Relaxed structures from a DFT study of these cases:
- a 2-atom Ag cluster on Ru(0001), with a full layer of H in fcc hollows
- a single Ag adatom on Ru(0001), with a full layer of H in fcc hollows
- a 3-atom Ag cluster on Ru(0001), with a full layer of H in fcc hollows
- a 4-atom Ag cluster on Ru(0001), with a full layer of H in fcc hollows
- a 5-atom Ag cluster on Ru(0001), with a full layer of H in fcc hollows
- a 6-atom Ag cluster on Ru(0001), with a full layer of H in fcc hollows

They can include metastable forms and reference structures, such as a clean host or a free molecule. Learned potentials proposed many of the starting structures, and made any amorphous part.

A slab (Ag4H16Ru64), relaxed in RPBE with the first 32 atoms held:
84
Lattice="10.788 0 0 -5.394 9.3427 0 0 0 25.9" pbc="T T F"
Ru -0.002 1.559 2
Ru 2.695 1.559 2
Ru 5.392 1.559 2
Ru 8.089 1.559 2
Ru -1.35 3.894 2
Ru 1.347 3.894 2
Ru 4.044 3.894 2
Ru 6.741 3.894 2
Ru -2.699 6.23 2
Ru -0.002 6.23 2
Ru 2.695 6.23 2
Ru 5.392 6.23 2
Ru -4.047 8.566 2
Ru -1.35 8.566 2
Ru 1.347 8.566 2
Ru 4.044 8.566 2
Ru 1.347 0.78 4.126
Ru 4.044 0.78 4.126
Ru 6.741 0.78 4.126
Ru 9.438 0.78 4.126
Ru -0.002 3.116 4.126
Ru 2.695 3.116 4.126
Ru 5.392 3.116 4.126
Ru 8.089 3.116 4.126
Ru -1.35 5.452 4.126
Ru 1.347 5.452 4.126
Ru 4.044 5.452 4.126
Ru 6.741 5.452 4.126
Ru -2.699 7.787 4.126
Ru -0.002 7.787 4.126
Ru 2.695 7.787 4.126
Ru 5.392 7.787 4.126
Ru -0.003 1.556 6.284
Ru 2.697 1.558 6.297
Ru 5.392 1.558 6.294
Ru 8.093 1.557 6.293
Ru -1.353 3.894 6.264
Ru 1.348 3.894 6.267
Ru 4.044 3.894 6.258
Ru 6.741 3.895 6.294
Ru -2.7 6.228 6.272
Ru -0.002 6.23 6.279
Ru 2.696 6.229 6.268
Ru 5.393 6.229 6.297
Ru -4.048 8.566 6.276
Ru -1.349 8.568 6.272
Ru 1.346 8.568 6.265
Ru 4.045 8.569 6.284
Ru 1.341 0.768 8.433
Ru 0.002 3.125 8.419
Ru 2.686 3.123 8.448
Ru 5.372 3.128 8.404
Ru -1.344 5.454 8.427
Ru 1.339 5.456 8.427
Ru 4.033 5.456 8.448
Ru -2.702 7.79 8.423
Ru -0.001 7.781 8.427
Ru 2.689 7.78 8.419
Ru 5.4 7.798 8.433
Ru 6.736 0.749 8.45
Ru 4.038 0.764 8.466
Ru 9.456 0.77 8.472
Ru 8.114 3.136 8.45
Ru 6.752 5.465 8.466
H 6.744 2.335 9.352
H 10.781 0.005 9.52
H 3.855 2.205 9.549
H -1.261 2.336 9.526
H 1.347 2.348 9.479
H 0.001 4.684 9.488
H 2.637 4.707 9.549
H 5.412 4.903 9.549
H -4.04 7.009 9.499
H -1.342 7.004 9.478
H 1.339 7.001 9.488
H 4.035 7.004 9.479
H -2.695 9.338 9.499
H 2.742 9.268 9.527
H -2.674 4.717 9.554
H -0.027 9.3 9.554
Ag 3.977 3.933 11.04
Ag 5.377 1.482 11.149
Ag 8.206 1.491 11.066
Ag 6.799 3.945 11.149

A slab (Ag4H16Ru64), relaxed in PBEsol with the first 32 atoms held:
84
Lattice="10.788 0 0 -5.394 9.3427 0 0 0 25.9" pbc="T T F"
Ru -0.002 1.559 2
Ru 2.695 1.559 2
Ru 5.392 1.559 2
Ru 8.089 1.559 2
Ru -1.35 3.894 2
Ru 1.347 3.894 2
Ru 4.044 3.894 2
Ru 6.741 3.894 2
Ru -2.699 6.23 2
Ru -0.002 6.23 2
Ru 2.695 6.23 2
Ru 5.392 6.23 2
Ru -4.047 8.566 2
Ru -1.35 8.566 2
Ru 1.347 8.566 2
Ru 4.044 8.566 2
Ru 1.347 0.78 4.126
Ru 4.044 0.78 4.126
Ru 6.741 0.78 4.126
Ru 9.438 0.78 4.126
Ru -0.002 3.116 4.126
Ru 2.695 3.116 4.126
Ru 5.392 3.116 4.126
Ru 8.089 3.116 4.126
Ru -1.35 5.452 4.126
Ru 1.347 5.452 4.126
Ru 4.044 5.452 4.126
Ru 6.741 5.452 4.126
Ru -2.699 7.787 4.126
Ru -0.002 7.787 4.126
Ru 2.695 7.787 4.126
Ru 5.392 7.787 4.126
Ru -0.003 1.557 6.228
Ru 2.697 1.558 6.238
Ru 5.39 1.553 6.236
Ru 8.095 1.556 6.235
Ru -1.352 3.895 6.21
Ru 1.35 3.895 6.217
Ru 4.041 3.896 6.205
Ru 6.744 3.899 6.236
Ru -2.7 6.227 6.219
Ru 0 6.229 6.223
Ru 2.696 6.227 6.217
Ru 5.394 6.23 6.239
Ru -4.047 8.566 6.22
Ru -1.348 8.568 6.219
Ru 1.345 8.567 6.211
Ru 4.045 8.568 6.229
Ru 6.737 0.722 8.335
Ru 1.336 0.763 8.324
Ru -0.001 3.127 8.315
Ru 2.695 3.117 8.346
Ru 5.357 3.136 8.285
Ru 8.138 3.148 8.335
Ru -1.341 5.454 8.321
Ru 1.339 5.456 8.325
Ru 4.043 5.452 8.346
Ru -2.704 7.79 8.316
Ru 0.001 7.778 8.321
Ru 2.686 7.781 8.315
Ru 5.402 7.805 8.324
Ru 4.031 0.769 8.36
Ru 9.459 0.768 8.358
Ru 6.744 5.468 8.361
H 6.747 2.334 9.128
H 1.335 2.357 9.345
H 4.021 7.009 9.345
H 10.78 0.005 9.397
H -1.252 2.328 9.417
H -2.668 4.733 9.441
H 0.004 4.682 9.368
H 2.636 4.707 9.434
H -4.024 7.013 9.37
H -1.344 7.005 9.351
H 1.342 6.999 9.368
H -2.691 9.322 9.37
H -0.038 9.287 9.441
H 2.753 9.263 9.417
H 3.609 2.062 9.552
H 5.413 5.188 9.552
Ag 4.02 3.907 10.731
Ag 5.358 1.536 10.786
Ag 8.114 1.543 10.765
Ag 6.743 3.933 10.786

A slab (Ag4H16Ru64), relaxed in RPBE with the first 32 atoms held:
84
Lattice="10.788 0 0 -5.394 9.3427 0 0 0 25.9" pbc="T T F"
Ru -0.002 1.559 2
Ru 2.695 1.559 2
Ru 5.392 1.559 2
Ru 8.089 1.559 2
Ru -1.35 3.894 2
Ru 1.347 3.894 2
Ru 4.044 3.894 2
Ru 6.741 3.894 2
Ru -2.699 6.23 2
Ru -0.002 6.23 2
Ru 2.695 6.23 2
Ru 5.392 6.23 2
Ru -4.047 8.566 2
Ru -1.35 8.566 2
Ru 1.347 8.566 2
Ru 4.044 8.566 2
Ru 1.347 0.78 4.126
Ru 4.044 0.78 4.126
Ru 6.741 0.78 4.126
Ru 9.438 0.78 4.126
Ru -0.002 3.116 4.126
Ru 2.695 3.116 4.126
Ru 5.392 3.116 4.126
Ru 8.089 3.116 4.126
Ru -1.35 5.452 4.126
Ru 1.347 5.452 4.126
Ru 4.044 5.452 4.126
Ru 6.741 5.452 4.126
Ru -2.699 7.787 4.126
Ru -0.002 7.787 4.126
Ru 2.695 7.787 4.126
Ru 5.392 7.787 4.126
Ru -0.001 1.558 6.299
Ru 2.695 1.558 6.281
Ru 5.392 1.558 6.299
Ru 8.089 1.558 6.277
Ru -1.35 3.895 6.277
Ru 1.346 3.894 6.268
Ru 4.045 3.894 6.268
Ru 6.74 3.895 6.277
Ru -2.699 6.231 6.299
Ru -0.003 6.229 6.268
Ru 2.695 6.23 6.283
Ru 5.393 6.229 6.268
Ru -4.047 8.566 6.281
Ru -1.351 8.566 6.281
Ru 1.347 8.567 6.268
Ru 4.044 8.567 6.268
Ru 1.362 0.771 8.438
Ru 4.029 0.771 8.438
Ru 2.695 3.113 8.422
Ru 8.089 3.116 8.385
Ru 1.355 5.456 8.426
Ru 4.036 5.456 8.425
Ru -2.699 7.805 8.438
Ru -0.004 7.788 8.422
Ru 2.695 7.778 8.426
Ru 5.395 7.788 8.422
Ru 6.743 0.763 8.457
Ru 9.436 0.763 8.457
Ru 0.012 3.126 8.457
Ru 5.379 3.126 8.457
Ru -1.334 5.458 8.457
Ru 6.725 5.458 8.457
H 2.695 0.002 9.517
H -1.145 2.219 9.541
H 6.536 2.219 9.542
H 1.35 2.345 9.489
H 4.04 2.345 9.489
H 2.695 4.683 9.481
H -2.699 4.909 9.541
H -1.342 7.008 9.489
H 1.355 7.004 9.482
H 4.035 7.003 9.482
H 6.732 7.008 9.489
H 0.003 9.337 9.489
H 5.388 9.337 9.489
H 0.052 4.705 9.569
H 5.338 4.704 9.569
H 2.695 9.282 9.569
Ag 8.09 1.449 10.999
Ag -1.255 3.949 10.999
Ag 6.647 3.949 10.999
Ag 8.089 3.116 13.244

A slab (Ag4H16Ru64), relaxed in PBEsol with the first 32 atoms held:
84
Lattice="10.788 0 0 -5.394 9.3427 0 0 0 25.9" pbc="T T F"
Ru -0.002 1.559 2
Ru 2.695 1.559 2
Ru 5.392 1.559 2
Ru 8.089 1.559 2
Ru -1.35 3.894 2
Ru 1.347 3.894 2
Ru 4.044 3.894 2
Ru 6.741 3.894 2
Ru -2.699 6.23 2
Ru -0.002 6.23 2
Ru 2.695 6.23 2
Ru 5.392 6.23 2
Ru -4.047 8.566 2
Ru -1.35 8.566 2
Ru 1.347 8.566 2
Ru 4.044 8.566 2
Ru 1.347 0.78 4.126
Ru 4.044 0.78 4.126
Ru 6.741 0.78 4.126
Ru 9.438 0.78 4.126
Ru -0.002 3.116 4.126
Ru 2.695 3.116 4.126
Ru 5.392 3.116 4.126
Ru 8.089 3.116 4.126
Ru -1.35 5.452 4.126
Ru 1.347 5.452 4.126
Ru 4.044 5.452 4.126
Ru 6.741 5.452 4.126
Ru -2.699 7.787 4.126
Ru -0.002 7.787 4.126
Ru 2.695 7.787 4.126
Ru 5.392 7.787 4.126
Ru 0 1.558 6.241
Ru 2.696 1.559 6.224
Ru 5.391 1.558 6.241
Ru 8.089 1.556 6.224
Ru -1.348 3.896 6.224
Ru 1.345 3.895 6.216
Ru 4.045 3.895 6.216
Ru 6.738 3.896 6.224
Ru -2.699 6.232 6.241
Ru -0.002 6.229 6.216
Ru 2.695 6.23 6.228
Ru 5.393 6.229 6.216
Ru -4.047 8.566 6.224
Ru -1.35 8.566 6.224
Ru 1.348 8.567 6.216
Ru 4.043 8.567 6.216
Ru 1.366 0.769 8.329
Ru 4.025 0.769 8.329
Ru 2.696 3.114 8.319
Ru 8.089 3.116 8.262
Ru 1.356 5.457 8.323
Ru 4.035 5.457 8.323
Ru -2.699 7.809 8.329
Ru -0.003 7.788 8.319
Ru 2.695 7.777 8.323
Ru 5.394 7.788 8.319
Ru 6.74 0.769 8.351
Ru 9.439 0.769 8.351
Ru 0.008 3.12 8.35
Ru 5.383 3.12 8.351
Ru -1.341 5.457 8.35
Ru 6.732 5.458 8.351
H 2.696 0.002 9.393
H 1.359 2.344 9.36
H 4.031 2.345 9.36
H 0.053 4.704 9.445
H 2.696 4.678 9.36
H 5.338 4.704 9.445
H -1.338 7.015 9.36
H 1.352 7.005 9.361
H 4.039 7.005 9.36
H 6.728 7.016 9.36
H -0.001 9.329 9.36
H 2.696 9.281 9.445
H 5.393 9.329 9.359
H -0.983 2.124 9.507
H 6.371 2.123 9.508
H -2.698 5.094 9.505
Ag 8.09 1.505 10.735
Ag -1.302 3.921 10.736
Ag 6.694 3.921 10.736
Ag 8.09 3.116 12.905

A slab (Ag5H16Ru64), relaxed in r2SCAN+rVV10 with the first 32 atoms held:
85
Lattice="10.788 0 0 -5.394 9.3427 0 0 0 25.9" pbc="T T F"
Ru -0.002 1.559 2
Ru 2.695 1.559 2
Ru 5.392 1.559 2
Ru 8.089 1.559 2
Ru -1.35 3.894 2
Ru 1.347 3.894 2
Ru 4.044 3.894 2
Ru 6.741 3.894 2
Ru -2.699 6.23 2
Ru -0.002 6.23 2
Ru 2.695 6.23 2
Ru 5.392 6.23 2
Ru -4.047 8.566 2
Ru -1.35 8.566 2
Ru 1.347 8.566 2
Ru 4.044 8.566 2
Ru 1.347 0.78 4.126
Ru 4.044 0.78 4.126
Ru 6.741 0.78 4.126
Ru 9.438 0.78 4.126
Ru -0.002 3.116 4.126
Ru 2.695 3.116 4.126
Ru 5.392 3.116 4.126
Ru 8.089 3.116 4.126
Ru -1.35 5.452 4.126
Ru 1.347 5.452 4.126
Ru 4.044 5.452 4.126
Ru 6.741 5.452 4.126
Ru -2.699 7.787 4.126
Ru -0.002 7.787 4.126
Ru 2.695 7.787 4.126
Ru 5.392 7.787 4.126
Ru -0.001 1.559 6.232
Ru 2.693 1.557 6.206
Ru 5.392 1.56 6.246
Ru 8.089 1.559 6.229
Ru -1.349 3.896 6.232
Ru 4.049 3.893 6.245
Ru 6.737 3.895 6.228
Ru -2.697 6.231 6.231
Ru -0.004 6.23 6.206
Ru 2.697 6.236 6.246
Ru 5.39 6.229 6.215
Ru -4.046 8.567 6.231
Ru -1.351 8.566 6.226
Ru 1.347 8.565 6.246
Ru 4.042 8.563 6.228
Ru 1.345 3.894 6.251
Ru 1.345 0.772 8.347
Ru 4.037 0.784 8.35
Ru 6.768 0.796 8.334
Ru 9.424 0.785 8.333
Ru 2.693 3.081 8.315
Ru 8.086 3.103 8.333
Ru -1.359 5.455 8.347
Ru 1.315 5.468 8.315
Ru 6.739 5.46 8.331
Ru -2.709 7.782 8.337
Ru -0.002 7.78 8.35
Ru 5.399 7.782 8.332
Ru -0.018 3.107 8.366
Ru 5.407 3.111 8.379
Ru 4.079 5.473 8.359
Ru 2.698 7.803 8.378
H 2.697 4.674 9.18
H -0.04 9.323 9.345
H 9.438 2.337 9.389
H 6.751 2.367 9.396
H -2.7 4.683 9.361
H 5.451 4.674 9.442
H -4.041 7.013 9.387
H -1.415 7.037 9.437
H 4.075 7.058 9.442
H -5.389 9.338 9.361
H -2.704 9.275 9.437
H 2.726 9.341 9.396
H 4.474 2.104 9.521
H 1.129 2.255 9.457
H -0.184 4.526 9.458
H 1.358 7.496 9.521
Ag 2.72 1.512 10.792
Ag -0.03 6.276 10.792
Ag 1.331 3.886 10.941
Ag 4.105 3.877 10.86
Ag 2.71 6.294 10.859

A slab (Ag5H16Ru64), relaxed in r2SCAN+rVV10 with the first 32 atoms held:
85
Lattice="10.788 0 0 -5.394 9.3427 0 0 0 25.9" pbc="T T F"
Ru -0.002 1.559 2
Ru 2.695 1.559 2
Ru 5.392 1.559 2
Ru 8.089 1.559 2
Ru -1.35 3.894 2
Ru 1.347 3.894 2
Ru 4.044 3.894 2
Ru 6.741 3.894 2
Ru -2.699 6.23 2
Ru -0.002 6.23 2
Ru 2.695 6.23 2
Ru 5.392 6.23 2
Ru -4.047 8.566 2
Ru -1.35 8.566 2
Ru 1.347 8.566 2
Ru 4.044 8.566 2
Ru 1.347 0.78 4.126
Ru 4.044 0.78 4.126
Ru 6.741 0.78 4.126
Ru 9.438 0.78 4.126
Ru -0.002 3.116 4.126
Ru 2.695 3.116 4.126
Ru 5.392 3.116 4.126
Ru 8.089 3.116 4.126
Ru -1.35 5.452 4.126
Ru 1.347 5.452 4.126
Ru 4.044 5.452 4.126
Ru 6.741 5.452 4.126
Ru -2.699 7.787 4.126
Ru -0.002 7.787 4.126
Ru 2.695 7.787 4.126
Ru 5.392 7.787 4.126
Ru -0.002 1.559 6.219
Ru 2.696 1.559 6.245
Ru 5.391 1.556 6.225
Ru 8.09 1.561 6.23
Ru -1.353 3.894 6.208
Ru 1.347 3.895 6.245
Ru 4.043 3.894 6.23
Ru 6.742 3.895 6.233
Ru -2.7 6.23 6.248
Ru 0.001 6.23 6.245
Ru 2.692 6.231 6.225
Ru 5.393 6.231 6.233
Ru -4.05 8.565 6.208
Ru -1.35 8.569 6.246
Ru 1.344 8.565 6.216
Ru 4.045 8.565 6.23
Ru 1.336 0.784 8.344
Ru 6.745 0.779 8.332
Ru 9.429 0.776 8.335
Ru -0.005 3.107 8.345
Ru 2.713 3.127 8.342
Ru 5.379 3.117 8.335
Ru 8.083 3.104 8.349
Ru -1.354 5.422 8.324
Ru 4.037 5.441 8.335
Ru -2.728 7.801 8.323
Ru 2.695 7.793 8.332
Ru 4.055 0.803 8.366
Ru 6.726 5.446 8.365
Ru 1.37 5.453 8.367
Ru 0.032 7.808 8.362
Ru 5.379 7.789 8.35
H -1.346 7.014 9.197
H 5.424 0.046 9.443
H 8.095 0.006 9.382
H 10.723 0.027 9.439
H 2.708 0.301 9.445
H 1.326 2.327 9.364
H 4.055 2.335 9.401
H 6.749 2.333 9.369
H 9.429 2.272 9.439
H 0.263 4.535 9.446
H 2.698 4.686 9.401
H 5.391 4.672 9.384
H 1.399 7.017 9.444
H 4.041 7.021 9.369
H 7.888 4.599 9.451
H 6.564 6.867 9.458
Ag -1.334 3.841 10.805
Ag -4.089 8.608 10.805
Ag -2.717 6.222 10.942
Ag 0.062 6.218 10.874
Ag -1.332 8.631 10.874

A slab (Ag5H16Ru64), relaxed in r2SCAN+rVV10 with the first 32 atoms held:
85
Lattice="10.788 0 0 -5.394 9.3427 0 0 0 25.9" pbc="T T F"
Ru -0.002 1.559 2
Ru 2.695 1.559 2
Ru 5.392 1.559 2
Ru 8.089 1.559 2
Ru -1.35 3.894 2
Ru 1.347 3.894 2
Ru 4.044 3.894 2
Ru 6.741 3.894 2
Ru -2.699 6.23 2
Ru -0.002 6.23 2
Ru 2.695 6.23 2
Ru 5.392 6.23 2
Ru -4.047 8.566 2
Ru -1.35 8.566 2
Ru 1.347 8.566 2
Ru 4.044 8.566 2
Ru 1.347 0.78 4.126
Ru 4.044 0.78 4.126
Ru 6.741 0.78 4.126
Ru 9.438 0.78 4.126
Ru -0.002 3.116 4.126
Ru 2.695 3.116 4.126
Ru 5.392 3.116 4.126
Ru 8.089 3.116 4.126
Ru -1.35 5.452 4.126
Ru 1.347 5.452 4.126
Ru 4.044 5.452 4.126
Ru 6.741 5.452 4.126
Ru -2.699 7.787 4.126
Ru -0.002 7.787 4.126
Ru 2.695 7.787 4.126
Ru 5.392 7.787 4.126
Ru 0.001 1.559 6.226
Ru 2.696 1.559 6.247
Ru 5.39 1.558 6.227
Ru 8.088 1.56 6.229
Ru -1.35 3.893 6.214
Ru 1.347 3.898 6.237
Ru 4.042 3.896 6.231
Ru 6.741 3.897 6.227
Ru -2.701 6.227 6.241
Ru 0.003 6.227 6.243
Ru 2.693 6.228 6.237
Ru 5.392 6.23 6.247
Ru -4.054 8.569 6.206
Ru -1.348 8.569 6.241
Ru 1.348 8.567 6.214
Ru 4.045 8.564 6.226
Ru 6.755 0.785 8.331
Ru 9.429 0.785 8.337
Ru -0.007 3.105 8.33
Ru 2.704 3.131 8.341
Ru 5.386 3.12 8.332
Ru 8.092 3.101 8.331
Ru -1.354 5.41 8.346
Ru 4.034 5.436 8.341
Ru -2.721 7.8 8.3
Ru 0.033 7.811 8.346
Ru 2.701 7.797 8.33
Ru 1.327 0.79 8.353
Ru 4.059 0.8 8.369
Ru 1.366 5.44 8.376
Ru 6.732 5.429 8.369
Ru 5.374 7.799 8.353
H -1.347 7.007 9.206
H 8.092 0.013 9.384
H 10.721 0.039 9.444
H 5.444 0.056 9.439
H 2.712 0.272 9.447
H 1.333 2.331 9.372
H 4.053 2.334 9.392
H 6.75 2.332 9.367
H 9.429 2.33 9.384
H 0.036 4.611 9.415
H 8.068 4.601 9.439
H 2.683 4.68 9.416
H 5.4 4.666 9.392
H 6.512 6.857 9.449
H 1.42 7.007 9.415
H 4.043 7.024 9.372
Ag -2.756 6.119 10.809
Ag 0.074 6.187 10.849
Ag -4.061 8.573 10.795
Ag -1.284 8.671 10.809
Ag -1.488 7.088 12.954

A slab (Ag5H16Ru64), relaxed in r2SCAN+rVV10 with the first 32 atoms held:
85
Lattice="10.788 0 0 -5.394 9.3427 0 0 0 25.9" pbc="T T F"
Ru -0.002 1.559 2
Ru 2.695 1.559 2
Ru 5.392 1.559 2
Ru 8.089 1.559 2
Ru -1.35 3.894 2
Ru 1.347 3.894 2
Ru 4.044 3.894 2
Ru 6.741 3.894 2
Ru -2.699 6.23 2
Ru -0.002 6.23 2
Ru 2.695 6.23 2
Ru 5.392 6.23 2
Ru -4.047 8.566 2
Ru -1.35 8.566 2
Ru 1.347 8.566 2
Ru 4.044 8.566 2
Ru 1.347 0.78 4.126
Ru 4.044 0.78 4.126
Ru 6.741 0.78 4.126
Ru 9.438 0.78 4.126
Ru -0.002 3.116 4.126
Ru 2.695 3.116 4.126
Ru 5.392 3.116 4.126
Ru 8.089 3.116 4.126
Ru -1.35 5.452 4.126
Ru 1.347 5.452 4.126
Ru 4.044 5.452 4.126
Ru 6.741 5.452 4.126
Ru -2.699 7.787 4.126
Ru -0.002 7.787 4.126
Ru 2.695 7.787 4.126
Ru 5.392 7.787 4.126
Ru 0 1.559 6.224
Ru 2.692 1.559 6.237
Ru 5.396 1.56 6.236
Ru 8.088 1.558 6.225
Ru -1.35 3.894 6.231
Ru 1.345 3.896 6.219
Ru 4.044 3.901 6.246
Ru 6.742 3.896 6.22
Ru -2.699 6.23 6.22
Ru -0.001 6.23 6.221
Ru 2.699 6.23 6.237
Ru 5.389 6.229 6.237
Ru -4.049 8.565 6.246
Ru -1.35 8.561 6.209
Ru 1.348 8.565 6.246
Ru 4.043 8.563 6.231
Ru 4.044 0.748 8.293
Ru 9.439 0.774 8.331
Ru -0.014 3.124 8.334
Ru 8.103 3.124 8.334
Ru -1.35 5.441 8.336
Ru 1.336 5.455 8.33
Ru 6.753 5.455 8.33
Ru 2.711 7.787 8.343
Ru 5.378 7.787 8.342
Ru 1.32 0.785 8.362
Ru 6.768 0.785 8.362
Ru 2.651 3.13 8.356
Ru 5.438 3.13 8.356
Ru 4.044 5.48 8.37
Ru -2.694 7.763 8.351
Ru -0.005 7.763 8.352
H 4.045 2.327 9.19
H 0.001 0.006 9.391
H 8.088 0.007 9.391
H -1.351 2.348 9.371
H 1.269 2.35 9.447
H 6.82 2.349 9.446
H -2.688 4.669 9.382
H -0.012 4.67 9.382
H 2.647 4.748 9.411
H 5.442 4.749 9.41
H -1.35 6.95 9.448
H -4.034 7.007 9.375
H 1.334 7.007 9.375
H 4.044 7.001 9.414
H -2.862 9.259 9.396
H 0.165 9.257 9.397
Ag 2.573 1.598 10.814
Ag 5.516 1.597 10.814
Ag 4.045 3.961 10.825
Ag -1.35 8.521 10.826
Ag 4.044 0.953 12.957

A slab (Ag5H16Ru64), relaxed in RPBE with the first 32 atoms held:
85
Lattice="10.788 0 0 -5.394 9.3427 0 0 0 25.9" pbc="T T F"
Ru -0.002 1.559 2
Ru 2.695 1.559 2
Ru 5.392 1.559 2
Ru 8.089 1.559 2
Ru -1.35 3.894 2
Ru 1.347 3.894 2
Ru 4.044 3.894 2
Ru 6.741 3.894 2
Ru -2.699 6.23 2
Ru -0.002 6.23 2
Ru 2.695 6.23 2
Ru 5.392 6.23 2
Ru -4.047 8.566 2
Ru -1.35 8.566 2
Ru 1.347 8.566 2
Ru 4.044 8.566 2
Ru 1.347 0.78 4.126
Ru 4.044 0.78 4.126
Ru 6.741 0.78 4.126
Ru 9.438 0.78 4.126
Ru -0.002 3.116 4.126
Ru 2.695 3.116 4.126
Ru 5.392 3.116 4.126
Ru 8.089 3.116 4.126
Ru -1.35 5.452 4.126
Ru 1.347 5.452 4.126
Ru 4.044 5.452 4.126
Ru 6.741 5.452 4.126
Ru -2.699 7.787 4.126
Ru -0.002 7.787 4.126
Ru 2.695 7.787 4.126
Ru 5.392 7.787 4.126
Ru 0.001 1.56 6.28
Ru 2.693 1.558 6.253
Ru 5.39 1.56 6.296
Ru 8.088 1.558 6.278
Ru -1.349 3.896 6.28
Ru 1.346 3.894 6.305
Ru 4.048 3.894 6.297
Ru 6.737 3.894 6.274
Ru -2.696 6.228 6.28
Ru -0.004 6.229 6.253
Ru 2.697 6.234 6.297
Ru 5.388 6.227 6.264
Ru -4.047 8.569 6.28
Ru -1.35 8.566 6.272
Ru 1.347 8.563 6.296
Ru 4.041 8.563 6.274
Ru 1.344 0.772 8.447
Ru 4.038 0.781 8.447
Ru 6.762 0.792 8.425
Ru 9.428 0.782 8.424
Ru 2.692 3.096 8.41
Ru 8.086 3.106 8.424
Ru -1.359 5.453 8.447
Ru 1.327 5.459 8.41
Ru 6.742 5.455 8.42
Ru -2.709 7.781 8.421
Ru -0.003 7.782 8.447
Ru 5.396 7.786 8.419
Ru -0.012 3.11 8.468
Ru 5.404 3.112 8.481
Ru 4.063 5.463 8.468
Ru 2.698 7.799 8.482
H 2.692 4.671 9.387
H 8.118 -0.001 9.506
H 9.437 2.337 9.495
H 6.753 2.364 9.506
H -2.702 4.679 9.478
H -4.043 7.011 9.486
H -1.421 7.038 9.547
H -5.392 9.338 9.478
H -2.708 9.269 9.547
H -0.04 9.323 9.468
H 4.441 2.124 9.632
H 1.156 2.279 9.571
H -0.149 4.537 9.571
H 5.449 4.676 9.556
H 4.075 7.056 9.556
H 1.361 7.457 9.632
Ag 2.722 1.456 11.005
Ag -0.08 6.305 11.006
Ag 4.16 3.863 11.102
Ag 2.726 6.346 11.103
Ag 1.328 3.884 11.259

A slab (Ag5H16Ru64), relaxed in PBEsol with the first 32 atoms held:
85
Lattice="10.788 0 0 -5.394 9.3427 0 0 0 25.9" pbc="T T F"
Ru -0.002 1.559 2
Ru 2.695 1.559 2
Ru 5.392 1.559 2
Ru 8.089 1.559 2
Ru -1.35 3.894 2
Ru 1.347 3.894 2
Ru 4.044 3.894 2
Ru 6.741 3.894 2
Ru -2.699 6.23 2
Ru -0.002 6.23 2
Ru 2.695 6.23 2
Ru 5.392 6.23 2
Ru -4.047 8.566 2
Ru -1.35 8.566 2
Ru 1.347 8.566 2
Ru 4.044 8.566 2
Ru 1.347 0.78 4.126
Ru 4.044 0.78 4.126
Ru 6.741 0.78 4.126
Ru 9.438 0.78 4.126
Ru -0.002 3.116 4.126
Ru 2.695 3.116 4.126
Ru 5.392 3.116 4.126
Ru 8.089 3.116 4.126
Ru -1.35 5.452 4.126
Ru 1.347 5.452 4.126
Ru 4.044 5.452 4.126
Ru 6.741 5.452 4.126
Ru -2.699 7.787 4.126
Ru -0.002 7.787 4.126
Ru 2.695 7.787 4.126
Ru 5.392 7.787 4.126
Ru 0 1.558 6.224
Ru 2.694 1.557 6.202
Ru 5.392 1.56 6.236
Ru 8.089 1.559 6.221
Ru -1.35 3.896 6.224
Ru 1.345 3.894 6.241
Ru 4.048 3.893 6.237
Ru 6.737 3.895 6.221
Ru -2.697 6.23 6.222
Ru -0.004 6.229 6.203
Ru 2.696 6.234 6.238
Ru 5.39 6.229 6.21
Ru -4.046 8.567 6.222
Ru -1.349 8.566 6.22
Ru 1.347 8.565 6.236
Ru 4.042 8.562 6.221
Ru 1.344 0.769 8.335
Ru 4.04 0.785 8.339
Ru 6.767 0.795 8.32
Ru 9.427 0.784 8.318
Ru -0.018 3.107 8.348
Ru 2.693 3.085 8.303
Ru 8.087 3.104 8.319
Ru -1.361 5.455 8.335
Ru 1.319 5.465 8.303
Ru 4.079 5.472 8.347
Ru 6.742 5.459 8.318
Ru -2.709 7.781 8.319
Ru 0.001 7.782 8.339
Ru 5.4 7.785 8.317
Ru 5.406 3.109 8.361
Ru 2.697 7.802 8.362
H 2.698 4.674 9.195
H -0.036 9.325 9.334
H 8.118 0.003 9.377
H 9.434 2.335 9.37
H 6.756 2.362 9.377
H 5.454 4.677 9.431
H 8.086 4.678 9.35
H -4.042 7.012 9.368
H -1.408 7.036 9.426
H 4.078 7.06 9.431
H -2.703 9.28 9.426
H 5.395 9.338 9.35
H 4.511 2.081 9.535
H 1.116 2.24 9.462
H -0.202 4.522 9.463
H 1.358 7.541 9.536
Ag 2.725 1.528 10.739
Ag -0.014 6.271 10.739
Ag 4.1 3.877 10.797
Ag 2.709 6.287 10.796
Ag 1.332 3.885 10.86
